Relaxed structures from a DFT study of these cases:
- tricarbonyl(2,3-dimethylbutadiene)ruthenium adsorbed on a full inhibitor layer of 3-hexyne (bound by hexyne → C6H9* + ½ H2; 2.8 per nm²) on bare TiN(100)
- the reaction Ru(dmbd)(CO)3 → Ru(dmbd)(CO)2* + CO* (Ru(dmbd)(CO)3 = tricarbonyl(2,3-dimethylbutadiene)ruthenium) at a full inhibitor layer of 3-hexyne (bound by hexyne → C6H9* + ½ H2; 2.8 per nm²) on bare TiN(100)
- tricarbonyl(2,3-dimethylbutadiene)ruthenium adsorbed on a full inhibitor layer of 3-hexyne (bound by hexyne → C6H9* + ½ H2; 2.8 per nm²), less one molecule per cell, on bare TiN(100)

They can include metastable forms and reference structures, such as a clean host or a free molecule. Learned potentials proposed many of the starting structures, and made any amorphous part.

A slab (C39H55N80O3RuTi80), relaxed in r2SCAN+rVV10 with the first 80 atoms held:
258
Lattice="13.3585 0 0 0 13.3585 0 0 0 27.5" pbc="T T F"
N 0 0 6
N 6.679 0 6
Ti 4.676 0.668 6
Ti 11.355 0.668 6
N 2.672 1.336 6
N 9.351 1.336 6
Ti 0.668 2.004 6
Ti 7.347 2.004 6
N 5.343 2.672 6
N 12.023 2.672 6
Ti 3.34 3.34 6
Ti 10.019 3.34 6
N 1.336 4.008 6
N 8.015 4.008 6
Ti 6.011 4.676 6
Ti 12.691 4.676 6
N 4.008 5.343 6
N 10.687 5.343 6
Ti 2.004 6.011 6
Ti 8.683 6.011 6
N 0 6.679 6
N 6.679 6.679 6
Ti 4.676 7.347 6
Ti 11.355 7.347 6
N 2.672 8.015 6
N 9.351 8.015 6
Ti 0.668 8.683 6
Ti 7.347 8.683 6
N 5.343 9.351 6
N 12.023 9.351 6
Ti 3.34 10.019 6
Ti 10.019 10.019 6
N 1.336 10.687 6
N 8.015 10.687 6
Ti 6.011 11.355 6
Ti 12.691 11.355 6
N 4.008 12.023 6
N 10.687 12.023 6
Ti 2.004 12.691 6
Ti 8.683 12.691 6
Ti 0 0 8.112
Ti 6.679 0 8.112
N 4.676 0.668 8.112
N 11.355 0.668 8.112
Ti 2.672 1.336 8.112
Ti 9.351 1.336 8.112
N 0.668 2.004 8.112
N 7.347 2.004 8.112
Ti 5.343 2.672 8.112
Ti 12.023 2.672 8.112
N 3.34 3.34 8.112
N 10.019 3.34 8.112
Ti 1.336 4.008 8.112
Ti 8.015 4.008 8.112
N 6.011 4.676 8.112
N 12.691 4.676 8.112
Ti 4.008 5.343 8.112
Ti 10.687 5.343 8.112
N 2.004 6.011 8.112
N 8.683 6.011 8.112
Ti 0 6.679 8.112
Ti 6.679 6.679 8.112
N 4.676 7.347 8.112
N 11.355 7.347 8.112
Ti 2.672 8.015 8.112
Ti 9.351 8.015 8.112
N 0.668 8.683 8.112
N 7.347 8.683 8.112
Ti 5.343 9.351 8.112
Ti 12.023 9.351 8.112
N 3.34 10.019 8.112
N 10.019 10.019 8.112
Ti 1.336 10.687 8.112
Ti 8.015 10.687 8.112
N 6.011 11.355 8.112
N 12.691 11.355 8.112
Ti 4.008 12.023 8.112
Ti 10.687 12.023 8.112
N 2.004 12.691 8.112
N 8.683 12.691 8.112
N 6.678 0 10.244
Ti 4.701 0.658 10.217
Ti 11.337 0.69 10.245
N 2.673 1.332 10.233
Ti 0.647 2.004 10.216
Ti 7.368 1.984 10.22
N 5.351 2.677 10.234
Ti 10.05 3.341 10.236
Ti 3.347 3.357 10.213
N 1.335 4.014 10.235
N 8.018 4.01 10.239
Ti 5.992 4.711 10.217
Ti 12.664 4.665 10.216
N 4.005 5.35 10.247
Ti 2.035 6.028 10.238
Ti 8.689 6.018 10.243
N 0.007 6.68 10.232
Ti 11.355 7.333 10.244
Ti 0.678 8.71 10.215
Ti 3.35 9.995 10.246
Ti 9.996 10.022 10.243
N 1.344 10.687 10.24
Ti 12.703 11.34 10.235
Ti 6.034 11.351 10.245
N 4.012 12.016 10.245
N 10.683 12.026 10.249
Ti 1.994 12.664 10.217
Ti 8.657 12.693 10.237
N 13.35 13.356 10.241
N 9.354 1.335 10.252
N 12.028 2.667 10.252
N 10.682 5.344 10.255
N 6.68 6.682 10.262
Ti 4.682 7.353 10.256
N 2.673 8.015 10.253
N 9.343 8.017 10.254
Ti 7.314 8.68 10.252
N 12.014 9.347 10.251
N 5.34 9.354 10.265
N 8.014 10.681 10.252
Ti 2.674 1.335 12.208
Ti 5.343 2.674 12.217
Ti 1.34 4.002 12.216
Ti 8.018 4.019 12.217
Ti -0.001 6.675 12.228
Ti 9.352 8.004 12.249
Ti 4.011 12.024 12.235
Ti 10.685 12.025 12.239
Ti 0.001 13.355 12.23
N 0.694 1.993 12.338
N 7.344 2.042 12.289
N 3.332 3.318 12.346
N 10.001 3.326 12.326
N 6.026 4.65 12.299
N 12.717 4.696 12.295
N 2.001 5.998 12.341
N 0.639 8.676 12.268
N 7.353 8.662 12.348
Ti 12.019 9.352 12.277
N 3.356 10.029 12.331
N 6.002 11.392 12.322
N 8.69 12.683 12.33
Ti 6.67 0.033 12.396
N 4.66 0.678 12.358
N 11.364 0.663 12.379
Ti 9.34 1.334 12.355
Ti 12.052 2.68 12.381
Ti 3.999 5.32 12.384
Ti 10.705 5.315 12.394
N 8.682 6.004 12.377
Ti 6.639 6.663 12.393
N 11.355 7.342 12.387
N 4.659 7.369 12.363
Ti 2.658 8.031 12.355
N 10.02 10.014 12.366
Ti 1.338 10.695 12.373
Ti 7.989 10.688 12.358
N 12.682 11.361 12.38
N 2.005 12.702 12.361
Ti 5.335 9.358 12.477
H 0.103 7.276 14.418
C 6.727 0.402 14.623
C 4.125 5.091 14.647
C 1.424 10.579 14.628
C 12.468 2.908 14.684
C 10.725 4.868 14.738
H 1.346 6.036 14.741
C 2.106 8.055 14.711
C 5.564 9.626 14.728
C 7.908 0.833 14.827
C 9.218 1.171 14.841
C 11.613 3.816 14.805
H 9.691 4.531 14.788
C 5.157 5.796 14.824
C 6.376 6.413 14.804
C 1.798 9.381 14.786
C 6.727 10.157 14.791
C 7.965 10.672 14.814
O 12.093 9.21 14.862
H 8.032 11.757 14.88
H 0.297 12.343 14.947
H 11.245 0.47 15.04
H 9.477 2.222 14.972
H 2.178 4.294 15.039
H 7.554 4.607 15.015
C 1.019 7.042 14.983
H 6.39 7.486 15.003
H 3.11 7.743 14.988
H 10.059 10.251 15.001
H 10.049 12.532 14.95
H 2.721 12.981 14.966
H 8.475 6.117 15.147
H 4.724 0.749 15.189
H 13.188 0.973 15.176
H 10.546 6.987 15.204
H 9.032 8.825 15.191
C 10.245 0.176 15.347
H 1.009 2.233 15.286
C 7.534 5.637 15.396
C 9.114 9.898 15.4
H 5.271 12.476 15.444
C 5.581 0.165 15.548
C 13.314 2.01 15.502
H 3.507 3.279 15.499
C 3.174 4.326 15.5
C 1.034 11.732 15.484
C 10.998 6.081 15.612
H 12.066 6.26 15.705
H 3.787 9.878 15.884
C 2.231 12.599 15.864
H 0.683 7.049 16.024
C 12.2 9.119 16.005
C 4.766 9.406 15.993
H 4.561 8.334 16.091
H 10.231 0.089 16.438
H 0.53 11.383 16.39
H 2.97 12.02 16.423
H 1.925 0.091 16.477
H 7.47 5.565 16.488
H 9.136 10.016 16.489
H 10.601 5.943 16.624
C 3.067 4.835 16.934
H 2.747 5.879 16.946
C 5.864 0.493 17.009
C 13.043 2.123 17
H 6.138 1.545 17.118
H 12.012 1.845 17.223
H 5.654 10.962 17.225
H 13.193 3.153 17.332
C 5.446 9.89 17.269
H 4.039 4.782 17.428
H 6.399 9.377 17.423
H 6.695 13.251 17.384
H 2.35 4.246 17.512
H 4.989 0.298 17.636
H 0.347 1.473 17.577
H 1.586 8.44 17.595
H 0.501 6.82 17.939
Ru 12.307 9.116 17.919
H 1.649 10.225 17.915
C 1.151 9.283 18.119
H 4.814 9.7 18.141
C 11.943 10.983 18.124
C 10.51 8.583 18.275
O 11.747 12.1 18.29
C 12.981 7.102 18.508
O 9.469 8.178 18.529
H 12.253 6.305 18.608
C 0.586 9.13 19.427
C 13.127 7.982 19.639
H 1.066 11.129 20.022
C 0.799 10.177 20.479
H 11.56 7.068 20.774
C 12.429 7.707 20.937
H 1.632 9.878 21.123
H 13.285 10.33 21.113
H 12.101 8.611 21.447
H 13.106 7.17 21.609

A slab (C39H55N80O3RuTi80), relaxed in r2SCAN+rVV10 with the first 80 atoms held:
258
Lattice="13.3585 0 0 0 13.3585 0 0 0 27.5" pbc="T T F"
N 0 0 6
N 6.679 0 6
Ti 4.676 0.668 6
Ti 11.355 0.668 6
N 2.672 1.336 6
N 9.351 1.336 6
Ti 0.668 2.004 6
Ti 7.347 2.004 6
N 5.343 2.672 6
N 12.023 2.672 6
Ti 3.34 3.34 6
Ti 10.019 3.34 6
N 1.336 4.008 6
N 8.015 4.008 6
Ti 6.011 4.676 6
Ti 12.691 4.676 6
N 4.008 5.343 6
N 10.687 5.343 6
Ti 2.004 6.011 6
Ti 8.683 6.011 6
N 0 6.679 6
N 6.679 6.679 6
Ti 4.676 7.347 6
Ti 11.355 7.347 6
N 2.672 8.015 6
N 9.351 8.015 6
Ti 0.668 8.683 6
Ti 7.347 8.683 6
N 5.343 9.351 6
N 12.023 9.351 6
Ti 3.34 10.019 6
Ti 10.019 10.019 6
N 1.336 10.687 6
N 8.015 10.687 6
Ti 6.011 11.355 6
Ti 12.691 11.355 6
N 4.008 12.023 6
N 10.687 12.023 6
Ti 2.004 12.691 6
Ti 8.683 12.691 6
Ti 0 0 8.112
Ti 6.679 0 8.112
N 4.676 0.668 8.112
N 11.355 0.668 8.112
Ti 2.672 1.336 8.112
Ti 9.351 1.336 8.112
N 0.668 2.004 8.112
N 7.347 2.004 8.112
Ti 5.343 2.672 8.112
Ti 12.023 2.672 8.112
N 3.34 3.34 8.112
N 10.019 3.34 8.112
Ti 1.336 4.008 8.112
Ti 8.015 4.008 8.112
N 6.011 4.676 8.112
N 12.691 4.676 8.112
Ti 4.008 5.343 8.112
Ti 10.687 5.343 8.112
N 2.004 6.011 8.112
N 8.683 6.011 8.112
Ti 0 6.679 8.112
Ti 6.679 6.679 8.112
N 4.676 7.347 8.112
N 11.355 7.347 8.112
Ti 2.672 8.015 8.112
Ti 9.351 8.015 8.112
N 0.668 8.683 8.112
N 7.347 8.683 8.112
Ti 5.343 9.351 8.112
Ti 12.023 9.351 8.112
N 3.34 10.019 8.112
N 10.019 10.019 8.112
Ti 1.336 10.687 8.112
Ti 8.015 10.687 8.112
N 6.011 11.355 8.112
N 12.691 11.355 8.112
Ti 4.008 12.023 8.112
Ti 10.687 12.023 8.112
N 2.004 12.691 8.112
N 8.683 12.691 8.112
N 13.351 0.001 10.24
Ti 4.706 0.659 10.219
Ti 11.335 0.693 10.241
N 2.676 1.335 10.233
Ti 0.648 2.01 10.218
Ti 7.368 1.981 10.227
N 5.352 2.675 10.236
Ti 10.047 3.339 10.242
Ti 3.347 3.36 10.215
N 1.333 4.017 10.237
N 8.017 4.008 10.241
Ti 5.99 4.707 10.219
Ti 12.662 4.669 10.218
N 4.003 5.352 10.246
Ti 2.032 6.029 10.242
Ti 8.693 6.018 10.25
N 0.005 6.683 10.241
N 9.344 8.015 10.248
Ti 0.679 8.711 10.22
Ti 7.317 8.671 10.244
N 12.016 9.349 10.246
Ti 3.347 9.996 10.24
Ti 9.997 10.016 10.238
N 1.346 10.69 10.241
N 8.015 10.676 10.249
Ti 6.034 11.348 10.245
Ti 12.708 11.343 10.229
N 4.014 12.017 10.244
N 10.684 12.026 10.244
Ti 1.998 12.668 10.214
Ti 8.656 12.695 10.232
N 6.678 13.355 10.245
N 9.353 1.335 10.255
N 12.027 2.67 10.253
N 10.682 5.343 10.257
N 6.679 6.678 10.26
Ti 11.352 7.336 10.251
Ti 4.677 7.354 10.258
N 2.67 8.017 10.257
N 5.34 9.353 10.261
Ti 2.675 1.339 12.208
Ti 5.346 2.669 12.221
Ti 1.337 4.008 12.22
Ti 8.02 4.018 12.223
Ti 13.353 6.684 12.238
Ti 4.013 12.026 12.233
Ti 10.687 12.031 12.228
Ti 0.003 13.357 12.225
N 0.694 1.996 12.338
N 7.341 2.033 12.313
N 3.332 3.323 12.35
N 9.997 3.32 12.329
N 6.021 4.649 12.3
N 12.717 4.696 12.297
Ti 9.356 7.996 12.259
N 0.638 8.689 12.283
N 7.344 8.654 12.306
Ti 12.026 9.372 12.273
N 3.361 10.028 12.315
N 10.029 10.024 12.336
Ti 8.002 10.672 12.338
N 6.005 11.38 12.323
N 2.012 12.709 12.346
N 8.693 12.668 12.328
Ti 6.676 0.006 12.403
N 4.664 0.677 12.363
N 11.363 0.663 12.374
Ti 9.33 1.324 12.365
Ti 12.046 2.671 12.369
Ti 3.992 5.329 12.381
Ti 10.71 5.32 12.416
N 1.993 6.006 12.354
N 8.682 6.001 12.383
Ti 6.632 6.659 12.383
N 11.357 7.347 12.402
N 4.658 7.371 12.366
Ti 2.651 8.034 12.363
Ti 1.341 10.705 12.373
N 12.688 11.372 12.371
Ti 5.331 9.368 12.471
H 9.933 8.968 14.521
C 6.745 0.201 14.644
C 4.055 5.183 14.645
H 0.021 7.526 14.61
C 1.597 10.695 14.631
C 12.534 2.857 14.73
C 10.772 4.81 14.691
C 2.091 8.129 14.746
H 8.402 8.065 14.677
C 5.609 9.627 14.717
C 7.91 0.67 14.844
C 9.2 1.093 14.845
C 11.653 3.733 14.778
H 9.739 4.467 14.751
C 5.137 5.807 14.824
H 1.174 6.17 14.757
C 6.392 6.346 14.813
C 1.871 9.472 14.81
O 12.056 9.636 14.771
C 6.822 10.039 14.771
C 8.154 10.189 14.775
H 1.656 12.799 14.831
H 11.264 0.479 14.945
H 2.16 4.225 14.946
H 7.462 4.462 14.898
H 1.083 1.998 15.023
H 9.382 2.156 15.012
H 3.089 7.759 14.969
C 8.966 8.937 15.021
H 8.586 11.162 14.995
H 10.116 12.494 15.014
H 3.991 2.516 15.067
H 8.473 5.9 15.14
C 0.956 7.189 15.079
H 6.462 7.4 15.082
H 4.711 0.414 15.19
C 10.297 0.169 15.335
C 7.501 5.463 15.351
H 10.592 6.877 15.37
C 1.405 11.926 15.444
H 13.123 0.959 15.48
C 0.096 2.003 15.504
C 3.088 4.434 15.496
H 5.376 12.183 15.452
C 5.604 13.251 15.556
C 11.059 5.939 15.675
H 0.333 12.024 15.665
H 12.131 6.117 15.751
C 3.707 3.109 15.941
C 11.963 9.85 15.9
H 4.609 8.261 15.997
C 4.861 9.326 15.995
H 3.901 9.844 15.984
H 9.17 8.769 16.084
H 0.74 7.146 16.154
H 10.359 0.153 16.43
H 2.797 5.026 16.371
H 7.427 5.311 16.435
H 3.011 2.522 16.544
H 4.612 3.288 16.525
H 3.284 11.921 16.515
H 10.695 5.694 16.679
C 2.218 11.98 16.735
C 5.86 0.242 17.018
C 0.215 2.471 16.954
H 0.565 3.505 16.989
H 6.081 1.306 17.124
H 6.554 9.077 17.33
C 5.625 9.651 17.274
H 5.895 10.708 17.319
H 2.032 12.914 17.271
H 12.602 2.425 17.448
H 1.965 11.147 17.392
H 6.719 13.044 17.397
H 0.911 1.845 17.514
H 4.994 0.007 17.643
Ru 11.717 10.136 17.775
C 9.939 10.837 17.766
O 8.863 11.223 17.831
H 11.739 7.392 17.886
H 0.192 8.111 18.041
C 12.428 11.894 18.008
H 9.994 7.828 18.127
H 5.024 9.412 18.156
O 12.83 12.948 18.213
C 11.03 8.104 18.287
C 0.164 9.087 18.51
H 1.122 9.592 18.53
C 11.324 8.81 19.503
C 12.647 9.329 19.62
H 9.276 8.952 20.107
C 10.27 9.018 20.549
H 0.576 10.783 20.517
C 13.104 10.136 20.799
H 10.358 9.975 21.06
H 12.315 10.752 21.226
H 10.344 8.228 21.303
H 0.107 9.463 21.583

A slab (C30H45N80Ti80), relaxed in r2SCAN+rVV10 with the first 80 atoms held:
235
Lattice="13.3585 0 0 0 13.3585 0 0 0 25" pbc="T T F"
N 0 0 6
N 6.679 0 6
Ti 4.676 0.668 6
Ti 11.355 0.668 6
N 2.672 1.336 6
N 9.351 1.336 6
Ti 0.668 2.004 6
Ti 7.347 2.004 6
N 5.343 2.672 6
N 12.023 2.672 6
Ti 3.34 3.34 6
Ti 10.019 3.34 6
N 1.336 4.008 6
N 8.015 4.008 6
Ti 6.011 4.676 6
Ti 12.691 4.676 6
N 4.008 5.343 6
N 10.687 5.343 6
Ti 2.004 6.011 6
Ti 8.683 6.011 6
N 0 6.679 6
N 6.679 6.679 6
Ti 4.676 7.347 6
Ti 11.355 7.347 6
N 2.672 8.015 6
N 9.351 8.015 6
Ti 0.668 8.683 6
Ti 7.347 8.683 6
N 5.343 9.351 6
N 12.023 9.351 6
Ti 3.34 10.019 6
Ti 10.019 10.019 6
N 1.336 10.687 6
N 8.015 10.687 6
Ti 6.011 11.355 6
Ti 12.691 11.355 6
N 4.008 12.023 6
N 10.687 12.023 6
Ti 2.004 12.691 6
Ti 8.683 12.691 6
Ti 0 0 8.112
Ti 6.679 0 8.112
N 4.676 0.668 8.112
N 11.355 0.668 8.112
Ti 2.672 1.336 8.112
Ti 9.351 1.336 8.112
N 0.668 2.004 8.112
N 7.347 2.004 8.112
Ti 5.343 2.672 8.112
Ti 12.023 2.672 8.112
N 3.34 3.34 8.112
N 10.019 3.34 8.112
Ti 1.336 4.008 8.112
Ti 8.015 4.008 8.112
N 6.011 4.676 8.112
N 12.691 4.676 8.112
Ti 4.008 5.343 8.112
Ti 10.687 5.343 8.112
N 2.004 6.011 8.112
N 8.683 6.011 8.112
Ti 0 6.679 8.112
Ti 6.679 6.679 8.112
N 4.676 7.347 8.112
N 11.355 7.347 8.112
Ti 2.672 8.015 8.112
Ti 9.351 8.015 8.112
N 0.668 8.683 8.112
N 7.347 8.683 8.112
Ti 5.343 9.351 8.112
Ti 12.023 9.351 8.112
N 3.34 10.019 8.112
N 10.019 10.019 8.112
Ti 1.336 10.687 8.112
Ti 8.015 10.687 8.112
N 6.011 11.355 8.112
N 12.691 11.355 8.112
Ti 4.008 12.023 8.112
Ti 10.687 12.023 8.112
N 2.004 12.691 8.112
N 8.683 12.691 8.112
N 13.351 0.002 10.24
Ti 4.702 0.658 10.219
Ti 11.333 0.692 10.243
N 2.675 1.333 10.235
Ti 0.649 2.005 10.217
Ti 7.369 1.983 10.226
N 5.351 2.676 10.237
Ti 10.047 3.342 10.241
Ti 3.348 3.36 10.216
N 1.334 4.015 10.236
N 8.016 4.008 10.241
Ti 5.991 4.708 10.22
Ti 12.663 4.667 10.217
N 4.004 5.353 10.248
Ti 2.033 6.027 10.242
Ti 8.691 6.016 10.246
N 0.006 6.681 10.238
Ti 11.351 7.322 10.236
N 9.344 8.014 10.248
Ti 0.688 8.71 10.209
Ti 7.316 8.674 10.246
N 12.016 9.348 10.237
Ti 9.99 10.023 10.23
N 1.346 10.688 10.242
Ti 6.034 11.347 10.246
Ti 12.712 11.352 10.223
N 4.014 12.017 10.248
N 10.684 12.026 10.244
Ti 1.996 12.663 10.22
Ti 8.657 12.696 10.233
N 6.677 13.356 10.245
N 9.353 1.336 10.255
N 12.026 2.668 10.252
N 10.682 5.34 10.258
N 6.68 6.68 10.262
Ti 4.678 7.356 10.261
N 2.673 8.017 10.261
N 5.34 9.354 10.263
Ti 3.346 10 10.251
N 8.013 10.679 10.25
Ti 0.002 -0.001 12.229
Ti 2.674 1.337 12.211
Ti 5.344 2.672 12.222
Ti 1.339 4.007 12.218
Ti 8.02 4.019 12.223
Ti 13.351 6.679 12.236
Ti 9.358 7.999 12.247
Ti 12.022 9.357 12.217
Ti 4.007 12.023 12.24
Ti 10.689 12.029 12.231
N 0.692 1.996 12.329
N 7.34 2.035 12.309
N 9.998 3.322 12.331
N 6.023 4.651 12.302
N 12.716 4.694 12.295
N 1.995 6.004 12.349
N 0.632 8.682 12.267
N 7.358 8.658 12.326
N 3.356 10.031 12.343
N 10.032 10.014 12.345
Ti 8.015 10.676 12.345
N 6.007 11.383 12.321
N 8.693 12.672 12.326
Ti 6.673 0.01 12.394
N 4.662 0.677 12.358
N 11.363 0.663 12.379
Ti 9.33 1.327 12.373
Ti 12.043 2.677 12.364
N 3.332 3.323 12.355
Ti 3.996 5.329 12.388
Ti 10.71 5.318 12.416
N 8.686 6.002 12.379
Ti 6.639 6.662 12.386
N 4.661 7.374 12.365
N 11.359 7.351 12.396
Ti 2.646 8.035 12.356
Ti 1.328 10.707 12.4
N 12.679 11.36 12.372
N 2.007 12.705 12.373
Ti 5.346 9.366 12.471
C 6.69 0.223 14.644
C 4.078 5.215 14.644
H 0.969 6.108 14.632
C 1.381 10.555 14.627
C 12.524 2.845 14.704
C 10.786 4.818 14.721
H 13.255 7.544 14.691
C 5.677 9.624 14.693
C 7.855 0.687 14.832
C 9.153 1.1 14.819
C 11.664 3.74 14.798
H 9.753 4.475 14.756
C 5.166 5.834 14.827
C 6.416 6.377 14.813
C 1.994 8.023 14.791
H 8.986 8.394 14.839
C 1.754 9.35 14.816
C 6.883 10.053 14.792
C 8.178 10.399 14.834
H 2.165 4.3 14.949
H 7.518 4.513 14.924
H 10.223 9.67 14.927
H 10.17 12.535 14.858
H 13.219 0.871 15.018
H 9.336 2.16 15.011
H 6.493 7.444 15.028
H 2.986 7.639 15.014
H 8.409 11.452 14.984
H 4.641 0.403 15.128
H 11.217 0.574 15.116
H 1.094 2.086 15.058
H 8.503 5.977 15.122
C 0.829 7.102 15.066
H 3.961 2.567 15.229
C 10.235 0.165 15.332
H 10.758 6.935 15.283
C 9.22 9.385 15.253
C 0.062 1.889 15.377
C 7.544 5.524 15.355
H 0.027 11.997 15.357
H 5.318 12.178 15.402
H 1.695 12.509 15.384
C 3.081 4.524 15.512
C 5.529 13.247 15.518
C 1.044 11.648 15.588
C 11.051 5.966 15.694
H 3.902 9.973 15.816
H 12.108 6.021 15.94
H 4.502 8.347 15.908
C 4.824 9.392 15.913
C 3.658 3.218 16.055
H 0.672 6.952 16.14
H 2.775 5.171 16.343
H 9.243 9.257 16.341
H 7.484 5.397 16.442
H 10.16 13.354 16.412
H 10.507 5.825 16.634
H 2.928 2.682 16.666
H 4.543 3.414 16.662
C 13.326 1.926 16.899
C 5.734 0.233 16.989
H 5.926 1.301 17.11
C 1.134 11.251 17.058
H 12.318 1.668 17.229
C 5.512 9.688 17.241
H 0.672 1.222 17.348
H 0.195 2.927 17.269
H 0.466 10.414 17.269
H 5.844 10.727 17.292
H 2.149 10.937 17.309
H 6.393 9.054 17.368
H 6.593 13.052 17.392
H 4.855 13.33 17.584
H 0.86 12.081 17.714
H 4.837 9.503 18.08
